Relaxed structures from a DFT study of these cases:
- a 2-atom Mo cluster on TiN(111), with a full layer of O in the places of the next N, and H on one O in three
- a single Mo adatom on TiN(111), with a full layer of O in the places of the next N, and H on one O in three
- a 3-atom Mo cluster on TiN(111), with a full layer of O in the places of the next N, and H on one O in three
- a 4-atom Mo cluster on TiN(111), with a full layer of O in the places of the next N, and H on one O in three
- a 5-atom Mo cluster on TiN(111), with a full layer of O in the places of the next N, and H on one O in three
- a 6-atom Mo cluster on TiN(111), with a full layer of O in the places of the next N, and H on one O in three

They can include metastable forms and reference structures, such as a clean host or a free molecule. Learned potentials proposed many of the starting structures, and made any amorphous part.

A slab (H4Mo5N36O24Ti48, net moment 0.1 μB), relaxed in r2SCAN+rVV10 with the first 48 atoms held:
117
Lattice="10.3475 0 0 -5.1737 8.9612 0 0 0 28.8" pbc="T T F"
O 4.307 1.491 2
O 9.481 1.491 2
O 1.72 2.984 2
O 6.894 2.984 2
O -0.866 4.478 2
O 4.307 4.478 2
O 1.72 5.971 2
O 6.894 5.971 2
O -0.866 7.465 2
O 4.307 7.465 2
O -3.454 8.958 2
O 1.72 8.958 2
Ti 0.858 1.491 2.95
Ti 6.032 1.491 2.95
Ti 3.445 2.984 2.95
Ti 8.618 2.984 2.95
Ti 0.858 4.478 2.95
Ti 6.032 4.478 2.95
Ti -1.729 5.971 2.95
Ti 3.445 5.971 2.95
Ti 0.858 7.465 2.95
Ti 6.031 7.465 2.95
Ti -1.729 8.958 2.95
Ti 3.445 8.958 2.95
N 2.583 1.491 4.17
N 7.756 1.491 4.17
N -0.004 2.984 4.17
N 5.17 2.984 4.17
N 2.583 4.478 4.17
N 7.756 4.478 4.17
N -0.004 5.971 4.17
N 5.17 5.971 4.17
N -2.591 7.465 4.17
N 2.583 7.465 4.17
N -0.004 8.958 4.17
N 5.17 8.958 4.17
Ti 4.307 1.491 5.389
Ti 9.481 1.491 5.389
Ti 1.72 2.984 5.389
Ti 6.894 2.984 5.389
Ti -0.866 4.478 5.389
Ti 4.307 4.478 5.389
Ti 1.72 5.971 5.389
Ti 6.894 5.971 5.389
Ti -0.866 7.465 5.389
Ti 4.307 7.465 5.389
Ti -3.454 8.958 5.389
Ti 1.72 8.958 5.389
N 3.44 0 6.618
N 0.86 1.491 6.617
N 6.027 1.499 6.617
N 3.454 2.986 6.624
N 8.622 2.981 6.619
N 0.862 4.472 6.615
N 6.028 4.47 6.62
N -1.731 5.972 6.613
N 3.448 5.971 6.621
N 0.86 7.467 6.61
N 6.03 7.462 6.615
N 3.443 8.958 6.615
Ti 5.173 0.001 7.826
Ti 2.581 4.476 7.841
Ti 7.754 4.481 7.83
Ti 0.004 5.965 7.833
Ti -2.6 7.465 7.848
Ti 5.169 8.959 7.83
Ti 2.587 1.503 7.866
Ti 7.745 1.487 7.861
Ti 0.002 2.985 7.859
Ti 5.172 2.985 7.895
Ti 5.181 5.958 7.87
Ti 2.579 7.459 7.856
N -0.882 7.483 9.041
N 6.904 0 9.054
N -0.858 1.499 9.065
N 4.317 1.497 9.094
N 1.719 2.977 9.068
N 6.881 2.985 9.091
N -0.864 4.464 9.059
N 4.316 4.463 9.095
N 1.738 5.971 9.061
N 6.872 5.981 9.053
N 4.299 7.465 9.07
N -3.448 8.946 9.079
Ti -1.773 5.941 10.139
Ti 0.811 7.507 10.144
Ti 8.656 0.068 10.242
Ti 0.892 1.418 10.244
Ti 8.538 2.957 10.245
Ti 0.911 4.494 10.189
Ti 3.499 5.916 10.245
Ti 3.483 0.069 10.282
Ti 6.062 1.4 10.276
Ti 3.373 2.984 10.274
Ti 6.086 4.54 10.277
Ti 5.949 7.466 10.273
O -0.078 6.009 11.232
O 2.572 1.488 11.293
O 7.759 1.484 11.287
O 5.17 5.974 11.301
O 5.16 8.96 11.277
O -0.011 2.977 11.39
O 5.183 2.973 11.413
O -2.498 4.505 11.423
O -2.595 7.458 11.381
O 2.588 7.474 11.413
O 0.007 8.865 11.367
O 2.58 4.498 11.472
H -2.515 7.344 12.343
H 0.25 2.858 12.374
H 5.22 2.951 12.375
H 2.806 7.556 12.36
Mo -0.894 4.822 12.925
Mo 0.446 6.799 13.141
Mo 1.849 4.95 13.393
Mo 0.525 3.463 14.607
Mo -0.425 5.498 15.067

A slab (H4Mo5N36O24Ti48, net moment 0.1 μB), relaxed in r2SCAN+rVV10 with the first 48 atoms held:
117
Lattice="10.3475 0 0 -5.1737 8.9612 0 0 0 28.8" pbc="T T F"
O 4.307 1.491 2
O 9.481 1.491 2
O 1.72 2.984 2
O 6.894 2.984 2
O -0.866 4.478 2
O 4.307 4.478 2
O 1.72 5.971 2
O 6.894 5.971 2
O -0.866 7.465 2
O 4.307 7.465 2
O -3.454 8.958 2
O 1.72 8.958 2
Ti 0.858 1.491 2.95
Ti 6.032 1.491 2.95
Ti 3.445 2.984 2.95
Ti 8.618 2.984 2.95
Ti 0.858 4.478 2.95
Ti 6.032 4.478 2.95
Ti -1.729 5.971 2.95
Ti 3.445 5.971 2.95
Ti 0.858 7.465 2.95
Ti 6.031 7.465 2.95
Ti -1.729 8.958 2.95
Ti 3.445 8.958 2.95
N 2.583 1.491 4.17
N 7.756 1.491 4.17
N -0.004 2.984 4.17
N 5.17 2.984 4.17
N 2.583 4.478 4.17
N 7.756 4.478 4.17
N -0.004 5.971 4.17
N 5.17 5.971 4.17
N -2.591 7.465 4.17
N 2.583 7.465 4.17
N -0.004 8.958 4.17
N 5.17 8.958 4.17
Ti 4.307 1.491 5.389
Ti 9.481 1.491 5.389
Ti 1.72 2.984 5.389
Ti 6.894 2.984 5.389
Ti -0.866 4.478 5.389
Ti 4.307 4.478 5.389
Ti 1.72 5.971 5.389
Ti 6.894 5.971 5.389
Ti -0.866 7.465 5.389
Ti 4.307 7.465 5.389
Ti -3.454 8.958 5.389
Ti 1.72 8.958 5.389
N 3.445 0.001 6.612
N 0.858 1.497 6.62
N 6.038 1.494 6.62
N 3.446 2.991 6.62
N 8.624 2.977 6.618
N 0.855 4.472 6.622
N 6.03 4.471 6.615
N -1.729 5.969 6.611
N 3.437 5.975 6.615
N 0.861 7.467 6.62
N 6.028 7.465 6.609
N 3.442 8.953 6.62
Ti 5.165 0.009 7.836
Ti 10.341 0.008 7.84
Ti 2.59 1.498 7.836
Ti 7.764 4.467 7.838
Ti -0.003 5.967 7.832
Ti 5.157 5.964 7.833
Ti -2.592 7.469 7.839
Ti 7.766 1.481 7.861
Ti -0.006 2.984 7.884
Ti 5.165 2.974 7.868
Ti 2.577 4.49 7.858
Ti 2.578 7.464 7.876
N 1.719 0.007 9.034
N 6.895 5.958 9.028
N -0.875 7.462 9.044
N -0.866 1.498 9.085
N 4.315 1.508 9.074
N 1.702 3 9.087
N 6.877 2.967 9.084
N -0.861 4.463 9.078
N 4.313 4.477 9.07
N 1.731 5.974 9.076
N 4.294 7.463 9.072
N 1.741 8.951 9.082
Ti 3.461 0.041 10.168
Ti 0.862 1.425 10.235
Ti 3.378 3.029 10.23
Ti -1.735 5.891 10.209
Ti 5.989 7.445 10.17
Ti 0.808 7.454 10.204
Ti 8.691 0.053 10.286
Ti 6.068 1.401 10.265
Ti 8.525 2.973 10.266
Ti 6.067 4.548 10.254
Ti 0.876 4.572 10.277
Ti 3.494 5.903 10.276
O 7.758 1.473 11.303
O 2.576 4.497 11.3
O 7.75 4.479 11.275
O 5.198 5.991 11.297
O -2.586 7.448 11.261
O 2.577 1.568 11.37
O -0.019 2.989 11.407
O 5.171 2.98 11.391
O -0.078 6.073 11.426
O 2.58 7.462 11.4
O -5.056 8.885 11.405
O -0.045 8.876 11.355
H -0.103 3.016 12.366
H 5.186 2.997 12.357
H 2.547 7.448 12.363
Mo -1.062 7.525 12.824
Mo -3.505 8.017 13.097
Mo 2.683 0.952 13.303
H -1.495 6.205 14.014
Mo 4.753 0.404 14.47
Mo -1.769 7.8 15.102

A slab (H4Mo5N36O24Ti48), relaxed in RPBE with the first 48 atoms held:
117
Lattice="10.3475 0 0 -5.1737 8.9612 0 0 0 28.8" pbc="T T F"
O 4.307 1.491 2
O 9.481 1.491 2
O 1.72 2.984 2
O 6.894 2.984 2
O -0.866 4.478 2
O 4.307 4.478 2
O 1.72 5.971 2
O 6.894 5.971 2
O -0.866 7.465 2
O 4.307 7.465 2
O -3.454 8.958 2
O 1.72 8.958 2
Ti 0.858 1.491 2.95
Ti 6.032 1.491 2.95
Ti 3.445 2.984 2.95
Ti 8.619 2.984 2.95
Ti 0.858 4.478 2.95
Ti 6.032 4.478 2.95
Ti -1.729 5.971 2.95
Ti 3.445 5.971 2.95
Ti 0.858 7.465 2.95
Ti 6.031 7.465 2.95
Ti -1.729 8.958 2.95
Ti 3.445 8.958 2.95
N 2.583 1.491 4.17
N 7.756 1.491 4.17
N -0.004 2.984 4.17
N 5.17 2.984 4.17
N 2.583 4.478 4.17
N 7.756 4.478 4.17
N -0.004 5.971 4.17
N 5.17 5.971 4.17
N -2.591 7.465 4.17
N 2.583 7.465 4.17
N -0.004 8.958 4.17
N 5.17 8.958 4.17
Ti 4.307 1.491 5.389
Ti 9.481 1.491 5.389
Ti 1.72 2.984 5.389
Ti 6.894 2.984 5.389
Ti -0.866 4.478 5.389
Ti 4.307 4.478 5.389
Ti 1.72 5.971 5.389
Ti 6.894 5.971 5.389
Ti -0.866 7.465 5.389
Ti 4.307 7.465 5.389
Ti -3.454 8.958 5.389
Ti 1.72 8.958 5.389
N 8.619 0.001 6.649
N 0.855 4.474 6.644
N -4.311 7.466 6.644
N 0.855 7.467 6.649
N 0.864 1.495 6.653
N 6.031 1.492 6.653
N 3.45 2.986 6.652
N 8.624 2.984 6.651
N 6.027 4.474 6.652
N -1.735 5.969 6.653
N 3.442 5.976 6.651
N -1.731 8.954 6.651
Ti 5.16 0.006 7.907
Ti 2.6 1.497 7.908
Ti 7.754 1.504 7.907
Ti 0.003 2.982 7.917
Ti 5.175 2.974 7.927
Ti 2.57 4.477 7.894
Ti 7.742 4.466 7.908
Ti -0.005 5.967 7.895
Ti 5.177 5.981 7.894
Ti -2.593 7.457 7.917
Ti 2.578 7.474 7.902
Ti 5.174 8.957 7.895
N -0.85 1.497 9.14
N 1.706 2.986 9.148
N -0.859 4.474 9.146
N 4.314 4.467 9.141
N -3.447 5.985 9.148
N 1.717 5.975 9.128
N -0.88 7.453 9.14
N 4.305 7.47 9.128
N -3.454 8.95 9.146
N 1.722 8.956 9.149
N 4.321 1.503 9.159
N 6.877 2.978 9.159
Ti 3.462 0.042 10.303
Ti 8.695 0.026 10.318
Ti 0.881 1.437 10.345
Ti 6.085 1.399 10.301
Ti 3.357 2.977 10.319
Ti 8.572 2.992 10.303
Ti 6.082 4.551 10.319
Ti -1.693 5.924 10.345
Ti 3.469 5.93 10.297
Ti 0.795 7.413 10.318
Ti 0.901 4.55 10.37
Ti 5.948 7.464 10.369
O 2.575 4.503 11.4
O -0.007 5.968 11.425
O 5.152 5.991 11.4
O -5.173 8.959 11.425
O 7.79 1.478 11.475
O 0.006 2.991 11.516
O -2.602 7.459 11.516
O 2.586 7.459 11.514
O -0.01 8.923 11.475
O 2.612 1.462 11.565
O 7.766 4.438 11.564
O 4.94 3.383 11.784
H 4.47 4.196 12.097
H -0.24 3.042 12.473
H 2.632 7.38 12.479
H -2.524 7.698 12.473
Mo 4.936 0.266 13.541
Mo 7.64 1.828 13.542
Mo 3.061 1.233 13.618
Mo 7.743 3.935 13.618
Mo 5.391 2.603 13.713

A slab (H4Mo5N36O24Ti48), relaxed in PBEsol with the first 48 atoms held:
117
Lattice="10.3475 0 0 -5.1737 8.9612 0 0 0 28.8" pbc="T T F"
O 4.307 1.491 2
O 9.481 1.491 2
O 1.72 2.984 2
O 6.894 2.984 2
O -0.866 4.478 2
O 4.307 4.478 2
O 1.72 5.971 2
O 6.894 5.971 2
O -0.866 7.465 2
O 4.307 7.465 2
O -3.454 8.958 2
O 1.72 8.958 2
Ti 0.858 1.491 2.95
Ti 6.032 1.491 2.95
Ti 3.445 2.984 2.95
Ti 8.619 2.984 2.95
Ti 0.858 4.478 2.95
Ti 6.032 4.478 2.95
Ti -1.729 5.971 2.95
Ti 3.445 5.971 2.95
Ti 0.858 7.465 2.95
Ti 6.031 7.465 2.95
Ti -1.729 8.958 2.95
Ti 3.445 8.958 2.95
N 2.583 1.491 4.17
N 7.756 1.491 4.17
N -0.004 2.984 4.17
N 5.17 2.984 4.17
N 2.583 4.478 4.17
N 7.756 4.478 4.17
N -0.004 5.971 4.17
N 5.17 5.971 4.17
N -2.591 7.465 4.17
N 2.583 7.465 4.17
N -0.004 8.958 4.17
N 5.17 8.958 4.17
Ti 4.307 1.491 5.389
Ti 9.481 1.491 5.389
Ti 1.72 2.984 5.389
Ti 6.894 2.984 5.389
Ti -0.866 4.478 5.389
Ti 4.307 4.478 5.389
Ti 1.72 5.971 5.389
Ti 6.894 5.971 5.389
Ti -0.866 7.465 5.389
Ti 4.307 7.465 5.389
Ti -3.454 8.958 5.389
Ti 1.72 8.958 5.389
N 8.618 0.002 6.603
N 0.865 1.496 6.608
N 6.031 1.493 6.609
N 3.453 2.986 6.608
N 8.623 2.983 6.606
N 0.854 4.472 6.596
N 6.027 4.472 6.608
N -1.736 5.968 6.608
N 3.443 5.975 6.604
N -4.309 7.466 6.596
N 0.855 7.468 6.603
N -1.73 8.954 6.606
Ti 5.162 0.008 7.832
Ti 2.601 1.497 7.835
Ti 7.751 1.502 7.832
Ti 0.004 2.984 7.844
Ti 2.568 4.478 7.814
Ti 7.742 4.465 7.835
Ti -0.006 5.964 7.812
Ti 5.177 5.984 7.814
Ti -2.595 7.458 7.844
Ti 2.578 7.473 7.83
Ti -5.171 8.957 7.813
Ti 5.177 2.971 7.863
N -0.849 1.496 9.027
N 1.701 2.986 9.04
N -0.858 4.477 9.036
N 4.311 4.471 9.028
N -3.445 5.989 9.04
N 1.717 5.969 9.014
N -0.88 7.452 9.026
N 4.311 7.467 9.014
N -3.457 8.951 9.036
N 1.721 8.957 9.044
N 4.326 1.504 9.061
N 6.873 2.975 9.061
Ti 3.457 0.037 10.16
Ti 8.703 0.013 10.17
Ti 0.873 1.437 10.208
Ti 6.087 1.395 10.194
Ti 3.35 2.987 10.18
Ti 8.578 2.994 10.16
Ti 0.897 4.55 10.234
Ti 6.077 4.561 10.18
Ti -1.69 5.931 10.208
Ti 3.464 5.938 10.155
Ti 0.802 7.399 10.17
Ti 5.95 7.467 10.234
O 2.57 4.51 11.233
O 5.148 5.999 11.233
O 7.833 1.461 11.282
O 0.001 2.991 11.341
O -0.007 5.966 11.257
O -2.599 7.464 11.341
O 2.584 7.463 11.332
O -0.017 8.877 11.281
O -5.172 8.958 11.257
O 2.614 1.462 11.388
O 7.765 4.436 11.388
O 4.884 3.479 11.568
H 4.41 4.301 11.896
H -0.291 3.035 12.296
H 2.616 7.408 12.304
H -2.491 7.738 12.296
Mo 4.963 0.289 13.264
Mo 7.606 1.815 13.265
Mo 3.099 1.254 13.361
Mo 5.385 2.611 13.351
Mo 7.704 3.913 13.361

A slab (H4Mo5N36O24Ti48, net moment 0.1 μB), relaxed in RPBE with the first 48 atoms held:
117
Lattice="10.3475 0 0 -5.1737 8.9612 0 0 0 28.8" pbc="T T F"
O 4.307 1.491 2
O 9.481 1.491 2
O 1.72 2.984 2
O 6.894 2.984 2
O -0.866 4.478 2
O 4.307 4.478 2
O 1.72 5.971 2
O 6.894 5.971 2
O -0.866 7.465 2
O 4.307 7.465 2
O -3.454 8.958 2
O 1.72 8.958 2
Ti 0.858 1.491 2.95
Ti 6.032 1.491 2.95
Ti 3.445 2.984 2.95
Ti 8.619 2.984 2.95
Ti 0.858 4.478 2.95
Ti 6.032 4.478 2.95
Ti -1.729 5.971 2.95
Ti 3.445 5.971 2.95
Ti 0.858 7.465 2.95
Ti 6.031 7.465 2.95
Ti -1.729 8.958 2.95
Ti 3.445 8.958 2.95
N 2.583 1.491 4.17
N 7.756 1.491 4.17
N -0.004 2.984 4.17
N 5.17 2.984 4.17
N 2.583 4.478 4.17
N 7.756 4.478 4.17
N -0.004 5.971 4.17
N 5.17 5.971 4.17
N -2.591 7.465 4.17
N 2.583 7.465 4.17
N -0.004 8.958 4.17
N 5.17 8.958 4.17
Ti 4.307 1.491 5.389
Ti 9.481 1.491 5.389
Ti 1.72 2.984 5.389
Ti 6.894 2.984 5.389
Ti -0.866 4.478 5.389
Ti 4.307 4.478 5.389
Ti 1.72 5.971 5.389
Ti 6.894 5.971 5.389
Ti -0.866 7.465 5.389
Ti 4.307 7.465 5.389
Ti -3.454 8.958 5.389
Ti 1.72 8.958 5.389
N 6.036 1.494 6.65
N 0.853 4.471 6.647
N 6.031 4.475 6.647
N -1.732 5.97 6.649
N 3.442 5.973 6.647
N 0.86 7.465 6.645
N 6.031 7.469 6.647
N -1.73 8.958 6.648
N 0.857 1.496 6.652
N -1.722 2.981 6.655
N 3.448 2.984 6.651
N 3.448 8.959 6.653
Ti 0.004 0.01 7.92
Ti 5.176 0.004 7.894
Ti 2.583 1.489 7.891
Ti 7.757 1.488 7.898
Ti -0.001 2.98 7.938
Ti 5.173 2.978 7.915
Ti 2.575 4.478 7.903
Ti 7.759 4.468 7.903
Ti -0.001 5.968 7.88
Ti 5.171 5.972 7.88
Ti -2.596 7.465 7.904
Ti 2.58 7.473 7.91
N 4.314 1.501 9.141
N 6.892 2.986 9.142
N 4.313 4.472 9.131
N -3.448 5.987 9.143
N 1.728 5.97 9.127
N -0.881 7.451 9.121
N 4.297 7.469 9.144
N -3.463 8.951 9.136
N 1.735 8.955 9.142
N -0.858 1.504 9.169
N 1.709 2.983 9.158
N -0.862 4.466 9.159
Ti 3.425 0.036 10.267
Ti 8.665 0.059 10.348
Ti 6.084 1.461 10.297
Ti 3.369 3.008 10.325
Ti 6.068 4.558 10.319
Ti 3.481 5.901 10.332
Ti 0.797 7.427 10.261
Ti 0.903 1.43 10.365
Ti 8.543 2.979 10.368
Ti 0.894 4.559 10.356
Ti -1.695 5.894 10.357
Ti 5.945 7.467 10.358
O 2.583 4.484 11.403
O 7.743 4.482 11.408
O -0.001 6.013 11.447
O 5.163 5.971 11.393
O -0.056 8.904 11.413
O 5.174 8.956 11.423
O 0.008 2.997 11.54
O 5.171 3.017 11.493
O -2.598 7.462 11.511
O 2.595 7.456 11.539
O 2.656 1.476 11.572
O 7.747 1.487 11.619
H 0.049 3.024 12.507
H 5.44 3.128 12.472
H 2.792 7.429 12.497
H -2.552 7.54 12.482
Mo 4.129 1.295 13.23
Mo 0.443 8.331 13.397
Mo 6.942 1.185 13.619
Mo 5.569 2.71 14.815
Mo 4.631 0.67 15.372

A slab (H4Mo5N36O24Ti48, net moment 0.4 μB), relaxed in PBEsol with the first 48 atoms held:
117
Lattice="10.3475 0 0 -5.1737 8.9612 0 0 0 28.8" pbc="T T F"
O 4.307 1.491 2
O 9.481 1.491 2
O 1.72 2.984 2
O 6.894 2.984 2
O -0.866 4.478 2
O 4.307 4.478 2
O 1.72 5.971 2
O 6.894 5.971 2
O -0.866 7.465 2
O 4.307 7.465 2
O -3.454 8.958 2
O 1.72 8.958 2
Ti 0.858 1.491 2.95
Ti 6.032 1.491 2.95
Ti 3.445 2.984 2.95
Ti 8.619 2.984 2.95
Ti 0.858 4.478 2.95
Ti 6.032 4.478 2.95
Ti -1.729 5.971 2.95
Ti 3.445 5.971 2.95
Ti 0.858 7.465 2.95
Ti 6.031 7.465 2.95
Ti -1.729 8.958 2.95
Ti 3.445 8.958 2.95
N 2.583 1.491 4.17
N 7.756 1.491 4.17
N -0.004 2.984 4.17
N 5.17 2.984 4.17
N 2.583 4.478 4.17
N 7.756 4.478 4.17
N -0.004 5.971 4.17
N 5.17 5.971 4.17
N -2.591 7.465 4.17
N 2.583 7.465 4.17
N -0.004 8.958 4.17
N 5.17 8.958 4.17
Ti 4.307 1.491 5.389
Ti 9.481 1.491 5.389
Ti 1.72 2.984 5.389
Ti 6.894 2.984 5.389
Ti -0.866 4.478 5.389
Ti 4.307 4.478 5.389
Ti 1.72 5.971 5.389
Ti 6.894 5.971 5.389
Ti -0.866 7.465 5.389
Ti 4.307 7.465 5.389
Ti -3.454 8.958 5.389
Ti 1.72 8.958 5.389
N 0.854 1.499 6.604
N 6.036 1.496 6.606
N -1.72 2.982 6.61
N 3.45 2.986 6.607
N 0.854 4.469 6.602
N 6.032 4.475 6.605
N -1.733 5.968 6.604
N 3.443 5.972 6.601
N 0.86 7.465 6.599
N 6.028 7.465 6.599
N -1.731 8.957 6.6
N 3.446 8.96 6.608
Ti 0.006 0.008 7.837
Ti 5.176 0.006 7.812
Ti 2.58 1.49 7.807
Ti 7.757 1.493 7.825
Ti 5.176 2.979 7.846
Ti 2.573 4.481 7.83
Ti 7.76 4.468 7.83
Ti -0.002 5.966 7.804
Ti 5.168 5.97 7.812
Ti -2.603 7.46 7.824
Ti 2.582 7.469 7.832
Ti 0 2.983 7.868
N 6.907 0.006 9.036
N 4.319 1.502 9.037
N 6.889 2.984 9.046
N 4.314 4.471 9.032
N -3.447 5.98 9.043
N 1.734 5.968 9.017
N -0.883 7.446 9.002
N 4.3 7.463 9.034
N -3.479 8.947 9.011
N -0.856 1.505 9.056
N 1.708 2.988 9.052
N -0.859 4.469 9.057
Ti 3.391 0.02 10.09
Ti 0.816 7.422 10.1
Ti 8.681 0.046 10.195
Ti 0.905 1.429 10.22
Ti 6.087 1.472 10.213
Ti 3.367 3.013 10.194
Ti 8.549 2.984 10.229
Ti 6.072 4.548 10.203
Ti 0.895 4.571 10.228
Ti -1.691 5.902 10.231
Ti 3.483 5.901 10.209
Ti 5.949 7.462 10.231
O 2.584 4.484 11.243
O 7.752 4.48 11.248
O 5.165 5.97 11.229
O -0.108 8.887 11.187
O -5.169 8.955 11.249
O 5.145 3.018 11.345
O 0.009 6.058 11.318
O -2.595 7.469 11.33
O 2.591 7.459 11.35
O 2.65 1.463 11.377
O 7.821 1.484 11.432
O 0.015 2.998 11.353
H 0.042 3.001 12.324
H 2.696 7.495 12.339
H -2.465 7.626 12.296
H 5.401 3.088 12.37
Mo 4.232 1.161 12.824
Mo 0.402 8.137 13.057
Mo 6.941 1.026 13.245
Mo 5.659 2.502 14.498
Mo 4.695 0.504 14.982

A slab (H4Mo6N36O24Ti48), relaxed in r2SCAN+rVV10 with the first 48 atoms held:
118
Lattice="10.3475 0 0 -5.1737 8.9612 0 0 0 28.8" pbc="T T F"
O 4.307 1.491 2
O 9.481 1.491 2
O 1.72 2.984 2
O 6.894 2.984 2
O -0.866 4.478 2
O 4.307 4.478 2
O 1.72 5.971 2
O 6.894 5.971 2
O -0.866 7.465 2
O 4.307 7.465 2
O -3.454 8.958 2
O 1.72 8.958 2
Ti 0.858 1.491 2.95
Ti 6.032 1.491 2.95
Ti 3.445 2.984 2.95
Ti 8.618 2.984 2.95
Ti 0.858 4.478 2.95
Ti 6.032 4.478 2.95
Ti -1.729 5.971 2.95
Ti 3.445 5.971 2.95
Ti 0.858 7.465 2.95
Ti 6.031 7.465 2.95
Ti -1.729 8.958 2.95
Ti 3.445 8.958 2.95
N 2.583 1.491 4.17
N 7.756 1.491 4.17
N -0.004 2.984 4.17
N 5.17 2.984 4.17
N 2.583 4.478 4.17
N 7.756 4.478 4.17
N -0.004 5.971 4.17
N 5.17 5.971 4.17
N -2.591 7.465 4.17
N 2.583 7.465 4.17
N -0.004 8.958 4.17
N 5.17 8.958 4.17
Ti 4.307 1.491 5.389
Ti 9.481 1.491 5.389
Ti 1.72 2.984 5.389
Ti 6.894 2.984 5.389
Ti -0.866 4.478 5.389
Ti 4.307 4.478 5.389
Ti 1.72 5.971 5.389
Ti 6.894 5.971 5.389
Ti -0.866 7.465 5.389
Ti 4.307 7.465 5.389
Ti -3.454 8.958 5.389
Ti 1.72 8.958 5.389
N 0.854 1.5 6.623
N 6.033 1.493 6.61
N -1.719 2.985 6.62
N 3.444 2.985 6.619
N 0.852 4.47 6.62
N 6.034 4.477 6.617
N -1.733 5.971 6.621
N 3.445 5.967 6.613
N 0.86 7.462 6.61
N 6.032 7.469 6.619
N -1.735 8.958 6.614
N 3.45 8.957 6.618
Ti 2.579 1.485 7.837
Ti 7.758 1.496 7.827
Ti 0 5.972 7.829
Ti 5.171 5.973 7.831
Ti 2.588 7.458 7.845
Ti -0.012 8.959 7.829
Ti 0.002 0.012 7.868
Ti -0.007 2.986 7.9
Ti 5.169 2.98 7.856
Ti 2.568 4.476 7.864
Ti 7.764 4.468 7.868
Ti -2.591 7.471 7.861
N 1.74 5.955 9.048
N 1.745 8.954 9.034
N -0.865 1.505 9.096
N 4.295 1.505 9.053
N 1.702 2.983 9.095
N 6.892 3 9.054
N -0.862 4.464 9.098
N 4.315 4.472 9.069
N -3.45 5.983 9.074
N -0.882 7.455 9.052
N 4.294 7.462 9.072
N -3.456 8.953 9.072
Ti 6.07 1.485 10.13
Ti 0.849 7.42 10.126
Ti 3.444 0.043 10.191
Ti 3.371 3.003 10.248
Ti 8.666 0.051 10.26
Ti 0.903 1.431 10.277
Ti 8.526 2.958 10.284
Ti 6.071 4.547 10.265
Ti 0.881 4.559 10.275
Ti -1.707 5.897 10.259
Ti 3.483 5.898 10.271
Ti 5.947 7.466 10.261
O 5.172 3.005 11.345
O 2.581 4.482 11.291
O 7.751 4.477 11.292
O 5.168 5.97 11.272
O 0.076 8.916 11.254
O 5.168 8.956 11.292
O 7.649 1.419 11.441
O -0.015 2.99 11.416
O -0.018 6.095 11.431
O 2.599 7.445 11.354
O -2.625 7.453 11.361
O 2.625 1.484 11.455
H 5.133 2.868 12.33
H 2.427 7.5 12.328
H -2.589 7.589 12.345
H -0.023 3.002 12.379
Mo 6.245 0.733 13.026
Mo -0.138 7.667 13.009
Mo 3.559 0.945 13.352
Mo 5.095 1.631 15.001
Mo -1.529 8.226 14.984
Mo 0.771 8.43 15.301

A slab (H4Mo6N36O24Ti48, net moment 0.6 μB), relaxed in r2SCAN+rVV10 with the first 48 atoms held:
118
Lattice="10.3475 0 0 -5.1737 8.9612 0 0 0 28.8" pbc="T T F"
O 4.307 1.491 2
O 9.481 1.491 2
O 1.72 2.984 2
O 6.894 2.984 2
O -0.866 4.478 2
O 4.307 4.478 2
O 1.72 5.971 2
O 6.894 5.971 2
O -0.866 7.465 2
O 4.307 7.465 2
O -3.454 8.958 2
O 1.72 8.958 2
Ti 0.858 1.491 2.95
Ti 6.032 1.491 2.95
Ti 3.445 2.984 2.95
Ti 8.618 2.984 2.95
Ti 0.858 4.478 2.95
Ti 6.032 4.478 2.95
Ti -1.729 5.971 2.95
Ti 3.445 5.971 2.95
Ti 0.858 7.465 2.95
Ti 6.031 7.465 2.95
Ti -1.729 8.958 2.95
Ti 3.445 8.958 2.95
N 2.583 1.491 4.17
N 7.756 1.491 4.17
N -0.004 2.984 4.17
N 5.17 2.984 4.17
N 2.583 4.478 4.17
N 7.756 4.478 4.17
N -0.004 5.971 4.17
N 5.17 5.971 4.17
N -2.591 7.465 4.17
N 2.583 7.465 4.17
N -0.004 8.958 4.17
N 5.17 8.958 4.17
Ti 4.307 1.491 5.389
Ti 9.481 1.491 5.389
Ti 1.72 2.984 5.389
Ti 6.894 2.984 5.389
Ti -0.866 4.478 5.389
Ti 4.307 4.478 5.389
Ti 1.72 5.971 5.389
Ti 6.894 5.971 5.389
Ti -0.866 7.465 5.389
Ti 4.307 7.465 5.389
Ti -3.454 8.958 5.389
Ti 1.72 8.958 5.389
N 0.854 1.492 6.616
N 6.034 1.496 6.621
N 3.452 2.987 6.615
N 8.618 2.976 6.62
N 0.862 4.47 6.614
N 6.028 4.476 6.618
N -1.728 5.969 6.609
N 3.439 5.978 6.619
N 0.866 7.466 6.618
N 6.028 7.469 6.611
N -1.724 8.959 6.608
N 3.437 8.96 6.622
Ti 5.178 0.002 7.833
Ti 2.584 1.496 7.83
Ti 2.591 4.478 7.843
Ti 7.761 4.47 7.823
Ti 0.003 5.962 7.825
Ti 5.162 5.979 7.838
Ti -2.594 7.468 7.838
Ti 5.157 8.958 7.836
Ti 7.749 1.487 7.882
Ti -0.014 2.985 7.867
Ti 5.174 2.985 7.873
Ti 2.587 7.474 7.886
N 1.711 0.002 9.032
N 6.898 5.971 9.038
N -0.858 7.465 9.031
N 4.315 1.5 9.076
N 9.474 1.508 9.088
N 1.711 2.998 9.066
N 6.877 2.971 9.088
N -0.855 4.452 9.065
N 4.304 4.468 9.072
N 1.741 5.981 9.078
N 4.297 7.472 9.086
N 1.722 8.951 9.094
Ti 3.447 0.046 10.188
Ti 0.895 1.456 10.216
Ti 6.052 4.529 10.212
Ti -1.664 5.921 10.174
Ti 0.786 7.471 10.247
Ti 5.994 7.465 10.199
Ti 8.647 0.072 10.27
Ti 6.05 1.401 10.296
Ti 3.356 2.978 10.263
Ti 8.525 2.996 10.276
Ti 0.904 4.564 10.262
Ti 3.509 5.906 10.27
O -2.545 7.421 11.225
O 2.572 1.48 11.265
O 7.742 1.498 11.308
O 2.59 4.479 11.285
O -0.009 5.977 11.268
O 5.247 5.973 11.346
O 0.026 0.033 11.409
O -0.004 3.002 11.388
O 5.159 2.989 11.398
O -2.626 4.556 11.38
O 2.586 7.462 11.404
O -0.122 8.871 11.425
H 0.008 3.026 12.352
H 5.147 3.014 12.361
H 2.583 7.455 12.368
Mo -3.151 6.104 12.882
Mo -1.619 7.994 13.076
Mo -4.144 8.548 13.238
H -0.884 8.089 14.824
Mo 5.771 7.007 14.97
Mo -2.666 8.887 15.042
Mo -2.374 6.36 15.08
